Relaxed surfaces of Te5Mg2Sb2 (P-3m1)

Miller indices refer to the conventional cell with roughly a = 4.2 Å, c = 17.0 Å. A slab's termination, or an adsorbate's site, needn't be the most stable one. Unless it was free, the lattice is the bulk crystal's, which may come from another functional.

A (0001) slab (2 Mg, 2 Sb and 5 Te atoms), relaxed in r2SCAN:
9
Lattice="4.2783 0 0 -2.1391 3.7051 0 0 0 28.4789" pbc="T T F"
Te 2.139 1.235 7.167
Sb 0 0 8.837
Te 0 2.47 10.893
Mg 2.139 1.235 12.532
Te 0 0 14.239
Mg 0 2.47 15.946
Te 2.139 1.235 17.586
Sb 0 0 19.642
Te 0 2.47 21.311
